Relaxed structures from a DFT study of the gas-phase protolysis Ni(CH2CHCH2)Cp + HI → Ni(CH2CHCH2)I + CpH

They can include metastable forms and fragments. Learned potentials proposed many of the starting structures.

The products' complex (8 C, 11 H, 1 I and 1 Ni atoms, singlet), relaxed in ωB97X-D3(BJ):
21
pbc="F F F"
Ni -0.578 0.328 0.971
C -0.849 2.183 1.686
H -1.835 2.394 1.256
H -0.747 2.38 2.754
C 0.286 2.139 0.855
H 1.288 2.201 1.296
C 0.119 1.592 -0.427
H -0.816 1.781 -0.971
H 0.99 1.341 -1.036
C 0.431 -1.561 0.47
H 0.466 -1.897 1.508
C -0.712 -1.429 -0.287
H -1.717 -1.698 0.041
C -0.312 -1.28 -1.735
H -0.681 -2.155 -2.303
C 1.191 -1.275 -1.683
H 1.828 -1.141 -2.56
C 1.608 -1.436 -0.412
H 2.642 -1.478 -0.067
I -1.868 -0.598 2.88
H -0.733 -0.392 -2.235
